Relaxed structures from a DFT study of HCl adsorbed on bare WC(0001), ending in W

They can include metastable forms and reference structures, such as a clean host or a free molecule. Learned potentials proposed many of the starting structures, and made any amorphous part.

A slab (C36ClHW48), relaxed in r2SCAN+rVV10 with the first 36 atoms held:
86
Lattice="10.0706 0 0 -5.0353 8.7213 0 0 0 25" pbc="T T F"
W 0 0 5
W 5.035 0 5
W 2.518 1.454 5
W 7.553 1.454 5
W 0 2.907 5
W 5.035 2.907 5
W -2.518 4.361 5
W 2.518 4.361 5
W 0 5.814 5
W 5.035 5.814 5
W -2.518 7.268 5
W 2.518 7.268 5
C 1.679 0 6.416
C 6.714 0 6.416
C -0.839 1.454 6.416
C 4.196 1.454 6.416
C 1.679 2.907 6.416
C 6.714 2.907 6.416
C -0.839 4.361 6.416
C 4.196 4.361 6.416
C -3.357 5.814 6.416
C 1.679 5.814 6.416
C -0.839 7.268 6.416
C 4.196 7.268 6.416
W 0 0 7.833
W 5.035 0 7.833
W 2.518 1.454 7.833
W 7.553 1.454 7.833
W 0 2.907 7.833
W 5.035 2.907 7.833
W -2.518 4.361 7.833
W 2.518 4.361 7.833
W 0 5.814 7.833
W 5.035 5.814 7.833
W -2.518 7.268 7.833
W 2.518 7.268 7.833
C 1.68 0.001 9.254
C -0.839 1.455 9.254
C 4.196 1.455 9.256
C 1.679 2.909 9.259
C 6.711 2.909 9.255
C -0.84 4.361 9.259
C 4.194 4.361 9.265
C 1.679 5.813 9.259
C 6.711 5.813 9.255
C -0.839 7.266 9.254
C 4.196 7.267 9.255
C 1.68 8.72 9.254
W 0.002 0.001 10.663
W 2.519 1.456 10.67
W 7.552 1.454 10.663
W -0.002 2.908 10.671
W 5.034 2.906 10.676
W 2.516 4.36 10.679
W 7.548 4.361 10.671
W -0.002 5.813 10.671
W 5.034 5.816 10.676
W -2.518 7.268 10.663
W 2.52 7.265 10.67
W 0.002 8.72 10.663
C 1.683 -0.001 12.098
C 4.195 1.444 12.105
C 9.227 1.447 12.092
C 1.675 2.898 12.118
C 6.71 2.906 12.106
C -0.85 4.359 12.116
C 4.198 4.359 12.146
C 1.676 5.819 12.118
C 6.71 5.812 12.106
C -0.843 7.271 12.092
C 4.195 7.273 12.105
C 1.683 8.719 12.1
W -0.001 0.007 13.446
W 7.561 1.464 13.447
W -2.509 7.256 13.446
W -0.003 8.713 13.447
W 2.512 1.412 13.46
W -0.011 2.884 13.466
W 5.056 2.854 13.479
W -2.515 4.359 13.46
W 2.476 4.358 13.478
W -0.011 5.834 13.466
W 5.057 5.865 13.479
W 2.514 7.306 13.459
H 0.803 4.36 14.49
Cl 4.212 4.357 15.265

A slab (C36ClHW48), relaxed in r2SCAN+rVV10 with the first 36 atoms held:
86
Lattice="10.0706 0 0 -5.0353 8.7213 0 0 0 25" pbc="T T F"
W 0 0 5
W 5.035 0 5
W 2.518 1.454 5
W 7.553 1.454 5
W 0 2.907 5
W 5.035 2.907 5
W -2.518 4.361 5
W 2.518 4.361 5
W 0 5.814 5
W 5.035 5.814 5
W -2.518 7.268 5
W 2.518 7.268 5
C 1.679 0 6.416
C 6.714 0 6.416
C -0.839 1.454 6.416
C 4.196 1.454 6.416
C 1.679 2.907 6.416
C 6.714 2.907 6.416
C -0.839 4.361 6.416
C 4.196 4.361 6.416
C -3.357 5.814 6.416
C 1.679 5.814 6.416
C -0.839 7.268 6.416
C 4.196 7.268 6.416
W 0 0 7.833
W 5.035 0 7.833
W 2.518 1.454 7.833
W 7.553 1.454 7.833
W 0 2.907 7.833
W 5.035 2.907 7.833
W -2.518 4.361 7.833
W 2.518 4.361 7.833
W 0 5.814 7.833
W 5.035 5.814 7.833
W -2.518 7.268 7.833
W 2.518 7.268 7.833
C 1.679 -0.001 9.254
C 6.714 0 9.253
C -0.839 1.454 9.253
C 4.196 1.453 9.253
C 1.679 2.907 9.253
C 6.714 2.908 9.253
C -0.84 4.362 9.253
C 4.197 4.361 9.253
C -3.356 5.816 9.254
C 1.678 5.815 9.253
C -0.84 7.268 9.255
C 4.197 7.268 9.253
W 0.002 -0.001 10.672
W 5.033 -0.001 10.672
W 2.518 1.452 10.672
W 7.553 1.454 10.67
W 0 2.908 10.67
W 5.035 2.907 10.669
W -2.517 4.363 10.672
W 2.518 4.361 10.67
W -0.002 5.815 10.672
W 5.037 5.815 10.672
W -2.517 7.268 10.675
W 2.518 7.268 10.67
C 4.194 1.451 12.103
C 9.23 1.454 12.101
C 1.677 2.905 12.102
C 6.712 2.906 12.102
C -0.841 4.36 12.103
C 4.194 4.357 12.101
C -3.353 5.822 12.112
C 1.678 5.812 12.102
C -0.849 7.266 12.115
C 4.196 7.266 12.104
C -3.353 8.711 12.112
C 1.677 8.719 12.102
W 5.047 0.001 13.457
W 10.065 0.008 13.456
W 2.512 1.463 13.457
W 7.553 1.453 13.461
W -0.002 2.909 13.459
W 5.034 2.905 13.458
W 2.517 4.36 13.461
W 7.547 4.35 13.457
W 0.011 5.812 13.457
W 5.03 5.805 13.456
W -2.523 7.266 13.509
W 2.519 7.267 13.461
Cl -2.384 7.263 16.194
H -3.623 7.363 16.554

A slab (C36ClHW48), relaxed in r2SCAN+rVV10 with the first 36 atoms held:
86
Lattice="10.0706 0 0 -5.0353 8.7213 0 0 0 25" pbc="T T F"
W 0 0 5
W 5.035 0 5
W 2.518 1.454 5
W 7.553 1.454 5
W 0 2.907 5
W 5.035 2.907 5
W -2.518 4.361 5
W 2.518 4.361 5
W 0 5.814 5
W 5.035 5.814 5
W -2.518 7.268 5
W 2.518 7.268 5
C 1.679 0 6.416
C 6.714 0 6.416
C -0.839 1.454 6.416
C 4.196 1.454 6.416
C 1.679 2.907 6.416
C 6.714 2.907 6.416
C -0.839 4.361 6.416
C 4.196 4.361 6.416
C -3.357 5.814 6.416
C 1.679 5.814 6.416
C -0.839 7.268 6.416
C 4.196 7.268 6.416
W 0 0 7.833
W 5.035 0 7.833
W 2.518 1.454 7.833
W 7.553 1.454 7.833
W 0 2.907 7.833
W 5.035 2.907 7.833
W -2.518 4.361 7.833
W 2.518 4.361 7.833
W 0 5.814 7.833
W 5.035 5.814 7.833
W -2.518 7.268 7.833
W 2.518 7.268 7.833
C 1.679 0.001 9.253
C 6.714 0 9.253
C -0.839 1.454 9.253
C 4.196 1.454 9.253
C 1.678 2.908 9.253
C 6.714 2.908 9.253
C -0.838 4.362 9.254
C 4.196 4.361 9.253
C -3.356 5.815 9.253
C 1.677 5.815 9.254
C -0.838 7.267 9.255
C 4.196 7.268 9.253
W 0 0 10.67
W 2.518 1.454 10.67
W 7.553 1.453 10.669
W 0 2.909 10.672
W 5.035 2.907 10.67
W -2.516 4.362 10.672
W 2.516 4.362 10.672
W 0 5.815 10.675
W 5.036 5.814 10.67
W -2.516 7.267 10.672
W 2.516 7.267 10.671
W 0 8.719 10.672
C 4.195 1.452 12.102
C 9.23 1.451 12.101
C 1.677 2.906 12.103
C 6.713 2.905 12.102
C -0.835 4.368 12.112
C 4.197 4.359 12.101
C -3.356 5.812 12.103
C 1.668 5.812 12.112
C -0.836 7.258 12.115
C 4.195 7.265 12.102
C -3.358 8.72 12.102
C 1.677 8.718 12.103
W 0 -0.001 13.461
W 5.031 0.01 13.457
W 2.517 1.454 13.461
W 7.552 1.452 13.458
W -0.006 2.898 13.456
W 5.034 2.907 13.461
W 2.527 4.359 13.455
W 7.547 4.35 13.457
W 0.002 5.809 13.509
W 5.037 5.814 13.459
W -2.526 7.276 13.457
W 2.529 7.268 13.457
Cl -0.068 5.937 16.192
H 0.635 4.917 16.569

A slab (C36ClHW48), relaxed in rev-vdW-DF2 with the first 36 atoms held:
86
Lattice="10.1008 0 0 -5.0504 8.7475 0 0 0 25.075" pbc="T T F"
W 0 0 5.015
W 5.05 0 5.015
W 2.526 1.458 5.015
W 7.576 1.458 5.015
W 0 2.916 5.015
W 5.05 2.916 5.015
W -2.526 4.374 5.015
W 2.526 4.374 5.015
W 0 5.831 5.015
W 5.05 5.831 5.015
W -2.526 7.29 5.015
W 2.526 7.29 5.015
C 1.684 0 6.435
C 6.734 0 6.435
C -0.842 1.458 6.435
C 4.209 1.458 6.435
C 1.684 2.916 6.435
C 6.734 2.916 6.435
C -0.841 4.374 6.435
C 4.209 4.374 6.435
C -3.367 5.831 6.435
C 1.684 5.831 6.435
C -0.842 7.29 6.435
C 4.209 7.29 6.435
W 0 0 7.856
W 5.05 0 7.856
W 2.526 1.458 7.856
W 7.576 1.458 7.856
W 0 2.916 7.856
W 5.05 2.916 7.856
W -2.526 4.374 7.856
W 2.526 4.374 7.856
W 0 5.831 7.856
W 5.05 5.831 7.856
W -2.526 7.29 7.856
W 2.526 7.29 7.856
C 1.684 -0.001 9.282
C 6.734 0 9.281
C -0.841 1.458 9.281
C 4.208 1.457 9.281
C 1.684 2.916 9.281
C 6.734 2.917 9.281
C -0.842 4.375 9.281
C 4.209 4.374 9.281
C -3.366 5.833 9.282
C 1.683 5.832 9.281
C -0.843 7.29 9.283
C 4.21 7.29 9.281
W 0.002 -0.001 10.704
W 5.049 -0.001 10.705
W 2.525 1.456 10.704
W 7.575 1.458 10.703
W 0 2.917 10.702
W 5.05 2.915 10.702
W -2.525 4.376 10.704
W 2.525 4.374 10.703
W -0.002 5.833 10.705
W 5.052 5.833 10.704
W -2.525 7.29 10.707
W 2.526 7.29 10.703
C -0.843 1.459 12.138
C 4.207 1.456 12.14
C 1.682 2.915 12.139
C 6.733 2.915 12.139
C -0.843 4.374 12.14
C 4.207 4.371 12.138
C -3.363 5.84 12.149
C 1.683 5.83 12.139
C 4.209 7.288 12.141
C -3.363 8.737 12.149
C 1.683 8.746 12.139
C -0.852 7.288 12.152
W 5.062 0.003 13.497
W 10.095 0.008 13.496
W 2.52 1.469 13.497
W 7.576 1.457 13.501
W -0.001 2.918 13.499
W 5.049 2.914 13.498
W 2.525 4.374 13.5
W 7.571 4.363 13.497
W 0.012 5.829 13.497
W 5.045 5.823 13.496
W -2.531 7.289 13.545
W 2.527 7.289 13.5
Cl -2.361 7.285 16.218
H -3.598 7.375 16.637

A slab (C36ClHW48), relaxed in vdW-DF2 with the first 36 atoms held:
86
Lattice="10.3133 0 0 -5.1566 8.9315 0 0 0 25.6025" pbc="T T F"
W 0 0 5.12
W 5.156 0 5.12
W 2.579 1.489 5.12
W 7.735 1.489 5.12
W 0 2.977 5.12
W 5.156 2.977 5.12
W -2.579 4.466 5.12
W 2.579 4.466 5.12
W 0 5.954 5.12
W 5.156 5.954 5.12
W -2.579 7.443 5.12
W 2.579 7.443 5.12
C 1.719 0 6.571
C 6.876 0 6.571
C -0.859 1.489 6.571
C 4.297 1.489 6.571
C 1.719 2.977 6.571
C 6.876 2.977 6.571
C -0.859 4.466 6.571
C 4.297 4.466 6.571
C -3.438 5.954 6.571
C 1.72 5.954 6.571
C -0.859 7.443 6.571
C 4.297 7.443 6.571
W 0 0 8.022
W 5.156 0 8.022
W 2.579 1.489 8.022
W 7.735 1.489 8.022
W 0 2.977 8.022
W 5.156 2.977 8.022
W -2.579 4.466 8.022
W 2.579 4.466 8.022
W 0 5.954 8.022
W 5.156 5.954 8.022
W -2.579 7.443 8.022
W 2.579 7.443 8.022
C 1.72 -0.001 9.475
C 6.875 0.001 9.474
C -0.859 1.489 9.473
C 4.297 1.488 9.473
C 1.719 2.978 9.473
C 6.876 2.978 9.473
C -0.86 4.467 9.473
C 4.298 4.466 9.473
C -3.437 5.956 9.475
C 1.719 5.955 9.474
C -0.861 7.444 9.475
C 4.298 7.444 9.474
W 0.001 -0.001 10.924
W 5.155 0 10.924
W 2.579 1.487 10.924
W 7.735 1.489 10.923
W 0 2.978 10.922
W 5.157 2.977 10.922
W -2.578 4.468 10.924
W 2.578 4.466 10.923
W -0.002 5.955 10.924
W 5.158 5.955 10.924
W -2.578 7.443 10.929
W 2.579 7.443 10.923
C 4.296 1.486 12.388
C 9.452 1.488 12.387
C 1.717 2.975 12.387
C 6.874 2.976 12.387
C -0.861 4.465 12.388
C 4.296 4.463 12.387
C -3.435 5.959 12.397
C 1.718 5.953 12.387
C -0.867 7.441 12.399
C 4.297 7.441 12.388
C -3.435 8.924 12.397
C 1.718 8.93 12.387
W 5.166 0.002 13.774
W 10.308 0.006 13.773
W 2.574 1.497 13.774
W 7.735 1.488 13.777
W -0.001 2.979 13.775
W 5.155 2.975 13.775
W 2.578 4.466 13.777
W 7.731 4.457 13.774
W 5.152 5.948 13.773
W 0.009 5.952 13.774
W -2.582 7.442 13.813
W 2.579 7.443 13.777
Cl -2.443 7.437 16.811
H -3.686 7.537 17.17

A slab (C36ClHW48), relaxed in RPBE with the first 36 atoms held:
86
Lattice="10.1612 0 0 -5.0806 8.7998 0 0 0 25.225" pbc="T T F"
W 0 0 5.045
W 5.08 0 5.045
W 2.541 1.467 5.045
W 7.621 1.467 5.045
W 0 2.933 5.045
W 5.08 2.933 5.045
W -2.541 4.4 5.045
W 2.541 4.4 5.045
W 0 5.866 5.045
W 5.08 5.866 5.045
W -2.541 7.333 5.045
W 2.541 7.333 5.045
C 1.694 0 6.474
C 6.774 0 6.474
C -0.847 1.467 6.474
C 4.234 1.467 6.474
C 1.694 2.933 6.474
C 6.774 2.933 6.474
C -0.847 4.4 6.474
C 4.234 4.4 6.474
C -3.387 5.866 6.474
C 1.694 5.866 6.474
C -0.847 7.333 6.474
C 4.234 7.333 6.474
W 0 0 7.904
W 5.08 0 7.904
W 2.541 1.467 7.904
W 7.621 1.467 7.904
W 0 2.933 7.904
W 5.08 2.933 7.904
W -2.541 4.4 7.904
W 2.541 4.4 7.904
W 0 5.866 7.904
W 5.08 5.866 7.904
W -2.541 7.333 7.904
W 2.541 7.333 7.904
C 1.695 -0.001 9.337
C 6.774 0.001 9.335
C -0.846 1.467 9.335
C 4.234 1.466 9.335
C 1.694 2.933 9.335
C 6.774 2.934 9.335
C -0.847 4.401 9.335
C 4.234 4.401 9.335
C -3.386 5.869 9.337
C 1.693 5.867 9.335
C -0.848 7.334 9.337
C 4.235 7.334 9.335
W 0.001 -0.001 10.766
W 5.079 -0.001 10.766
W 2.54 1.465 10.766
W 7.621 1.467 10.764
W 0 2.934 10.764
W 5.08 2.933 10.764
W -2.54 4.402 10.766
W 2.54 4.4 10.764
W -0.002 5.867 10.766
W 5.082 5.868 10.766
W -2.54 7.333 10.771
W 2.541 7.333 10.764
C 4.232 1.465 12.211
C 9.313 1.467 12.21
C 1.692 2.932 12.21
C 6.773 2.932 12.21
C -0.848 4.399 12.211
C 4.232 4.397 12.21
C -3.384 5.872 12.22
C 1.693 5.865 12.21
C -0.855 7.332 12.222
C 4.233 7.332 12.211
C -3.384 8.792 12.22
C 1.693 8.798 12.21
W 5.088 0.002 13.573
W 10.156 0.006 13.572
W 2.537 1.474 13.573
W 7.621 1.466 13.576
W -0.001 2.934 13.574
W 5.08 2.932 13.574
W 2.54 4.4 13.576
W 7.618 4.392 13.574
W 0.008 5.864 13.573
W 5.075 5.86 13.572
W -2.544 7.332 13.616
W 2.541 7.333 13.576
Cl -2.442 7.332 16.57
H -3.699 7.432 16.871

A slab (C36ClHW48), relaxed in rev-vdW-DF2 with the first 36 atoms held:
86
Lattice="10.1008 0 0 -5.0504 8.7475 0 0 0 25.075" pbc="T T F"
W 0 0 5.015
W 5.05 0 5.015
W 2.526 1.458 5.015
W 7.576 1.458 5.015
W 0 2.916 5.015
W 5.05 2.916 5.015
W -2.526 4.374 5.015
W 2.526 4.374 5.015
W 0 5.831 5.015
W 5.05 5.831 5.015
W -2.526 7.29 5.015
W 2.526 7.29 5.015
C 1.684 0 6.435
C 6.734 0 6.435
C -0.842 1.458 6.435
C 4.209 1.458 6.435
C 1.684 2.916 6.435
C 6.734 2.916 6.435
C -0.841 4.374 6.435
C 4.209 4.374 6.435
C -3.367 5.831 6.435
C 1.684 5.831 6.435
C -0.842 7.29 6.435
C 4.209 7.29 6.435
W 0 0 7.856
W 5.05 0 7.856
W 2.526 1.458 7.856
W 7.576 1.458 7.856
W 0 2.916 7.856
W 5.05 2.916 7.856
W -2.526 4.374 7.856
W 2.526 4.374 7.856
W 0 5.831 7.856
W 5.05 5.831 7.856
W -2.526 7.29 7.856
W 2.526 7.29 7.856
C 1.685 0.001 9.281
C 6.736 -0.001 9.282
C -0.841 1.46 9.281
C 4.209 1.459 9.283
C 1.684 2.917 9.287
C 6.731 2.917 9.283
C -0.843 4.374 9.286
C 4.207 4.374 9.291
C 1.684 5.83 9.287
C 6.731 5.831 9.283
C -0.841 7.288 9.281
C 4.209 7.289 9.283
W 0.003 0.002 10.696
W 5.053 -0.001 10.697
W 2.527 1.461 10.704
W 7.575 1.459 10.697
W -0.001 2.917 10.705
W 5.049 2.915 10.708
W 2.525 4.374 10.712
W 7.571 4.374 10.704
W -0.001 5.831 10.705
W 5.05 5.833 10.709
W -2.525 7.29 10.696
W 2.528 7.287 10.704
C 4.208 1.451 12.141
C 9.256 1.452 12.129
C 6.73 2.917 12.142
C 6.73 5.83 12.142
C -0.844 7.293 12.129
C 4.208 7.294 12.141
C -3.361 8.746 12.134
C 1.689 8.746 12.136
C 1.683 2.908 12.154
C -0.851 4.372 12.152
C 4.211 4.373 12.18
C 1.684 5.836 12.154
W 0.001 0.008 13.485
W 2.518 1.416 13.5
W 7.584 1.472 13.487
W -0.009 2.894 13.506
W 5.072 2.863 13.519
W -2.519 4.374 13.5
W 2.485 4.372 13.52
W -0.008 5.853 13.505
W 5.074 5.884 13.518
W -2.516 7.278 13.486
W 2.522 7.329 13.499
W 0 8.741 13.487
H 0.807 4.373 14.545
Cl 4.228 4.369 15.311

A slab (C36ClHW48), relaxed in vdW-DF2 with the first 36 atoms held:
86
Lattice="10.3133 0 0 -5.1566 8.9315 0 0 0 25.6025" pbc="T T F"
W 0 0 5.12
W 5.156 0 5.12
W 2.579 1.489 5.12
W 7.735 1.489 5.12
W 0 2.977 5.12
W 5.156 2.977 5.12
W -2.579 4.466 5.12
W 2.579 4.466 5.12
W 0 5.954 5.12
W 5.156 5.954 5.12
W -2.579 7.443 5.12
W 2.579 7.443 5.12
C 1.719 0 6.571
C 6.876 0 6.571
C -0.859 1.489 6.571
C 4.297 1.489 6.571
C 1.719 2.977 6.571
C 6.876 2.977 6.571
C -0.859 4.466 6.571
C 4.297 4.466 6.571
C -3.438 5.954 6.571
C 1.72 5.954 6.571
C -0.859 7.443 6.571
C 4.297 7.443 6.571
W 0 0 8.022
W 5.156 0 8.022
W 2.579 1.489 8.022
W 7.735 1.489 8.022
W 0 2.977 8.022
W 5.156 2.977 8.022
W -2.579 4.466 8.022
W 2.579 4.466 8.022
W 0 5.954 8.022
W 5.156 5.954 8.022
W -2.579 7.443 8.022
W 2.579 7.443 8.022
C 1.722 0.002 9.474
C 6.878 -0.001 9.474
C -0.858 1.491 9.474
C 4.298 1.491 9.476
C 1.72 2.98 9.48
C 6.873 2.979 9.476
C -0.86 4.466 9.48
C 4.297 4.467 9.486
C 1.721 5.953 9.48
C 6.873 5.954 9.476
C -0.858 7.442 9.474
C 4.299 7.442 9.476
W 0.005 0.003 10.915
W 5.161 0 10.915
W 2.583 1.494 10.923
W 7.736 1.489 10.915
W -0.001 2.98 10.924
W 5.157 2.978 10.93
W 2.579 4.467 10.932
W 7.73 4.467 10.924
W 0 5.954 10.924
W 5.157 5.956 10.93
W -2.577 7.445 10.915
W 2.584 7.44 10.923
C 1.728 0.002 12.38
C 4.302 1.484 12.39
C 9.453 1.485 12.376
C 1.719 2.975 12.405
C 6.871 2.977 12.391
C -0.868 4.465 12.401
C 4.3 4.466 12.443
C 1.72 5.956 12.404
C 6.871 5.956 12.392
C -0.859 7.446 12.376
C 4.302 7.447 12.389
C 1.728 8.929 12.383
W 0.004 0.009 13.759
W 2.572 1.443 13.773
W 7.746 1.505 13.761
W -0.011 2.946 13.783
W 5.187 2.915 13.8
W -2.566 4.467 13.774
W 2.541 4.466 13.796
W -0.01 5.987 13.782
W 5.189 6.02 13.799
W -2.566 7.432 13.76
W 2.575 7.488 13.773
W 0.002 8.927 13.761
H 0.819 4.467 14.8
Cl 4.328 4.463 15.675

A slab (C36ClHW48), relaxed in RPBE with the first 36 atoms held:
86
Lattice="10.1612 0 0 -5.0806 8.7998 0 0 0 25.225" pbc="T T F"
W 0 0 5.045
W 5.08 0 5.045
W 2.541 1.467 5.045
W 7.621 1.467 5.045
W 0 2.933 5.045
W 5.08 2.933 5.045
W -2.541 4.4 5.045
W 2.541 4.4 5.045
W 0 5.866 5.045
W 5.08 5.866 5.045
W -2.541 7.333 5.045
W 2.541 7.333 5.045
C 1.694 0 6.474
C 6.774 0 6.474
C -0.847 1.467 6.474
C 4.234 1.467 6.474
C 1.694 2.933 6.474
C 6.774 2.933 6.474
C -0.847 4.4 6.474
C 4.234 4.4 6.474
C -3.387 5.866 6.474
C 1.694 5.866 6.474
C -0.847 7.333 6.474
C 4.234 7.333 6.474
W 0 0 7.904
W 5.08 0 7.904
W 2.541 1.467 7.904
W 7.621 1.467 7.904
W 0 2.933 7.904
W 5.08 2.933 7.904
W -2.541 4.4 7.904
W 2.541 4.4 7.904
W 0 5.866 7.904
W 5.08 5.866 7.904
W -2.541 7.333 7.904
W 2.541 7.333 7.904
C 1.696 0.002 9.336
C 6.776 -0.001 9.336
C -0.846 1.468 9.336
C 4.234 1.468 9.338
C 1.694 2.935 9.341
C 6.771 2.935 9.338
C -0.848 4.4 9.341
C 4.233 4.4 9.347
C 1.695 5.865 9.341
C 6.771 5.866 9.338
C -0.846 7.332 9.336
C 4.235 7.333 9.338
W 0.003 0.002 10.758
W 5.084 -0.001 10.758
W 2.543 1.47 10.765
W 7.621 1.468 10.758
W -0.001 2.935 10.766
W 5.08 2.933 10.77
W 2.54 4.4 10.774
W 7.616 4.401 10.766
W -0.001 5.866 10.766
W 5.08 5.868 10.771
W -2.54 7.333 10.758
W 2.543 7.331 10.765
C 1.7 0 12.205
C 4.234 1.459 12.213
C 9.311 1.461 12.2
C 1.693 2.926 12.226
C 6.771 2.934 12.214
C -0.856 4.399 12.223
C 1.693 5.871 12.226
C 6.771 5.865 12.214
C -0.849 7.337 12.2
C 4.234 7.338 12.213
C 1.7 8.798 12.207
C 4.237 4.399 12.253
W 0.001 0.008 13.561
W 2.535 1.426 13.575
W 7.63 1.479 13.563
W -0.009 2.912 13.581
W 5.102 2.882 13.596
W -2.535 4.4 13.575
W 2.501 4.399 13.595
W -0.009 5.887 13.581
W 5.104 5.918 13.595
W -2.53 7.322 13.562
W 2.538 7.372 13.575
W 0 8.793 13.562
H 0.814 4.4 14.621
Cl 4.253 4.396 15.421
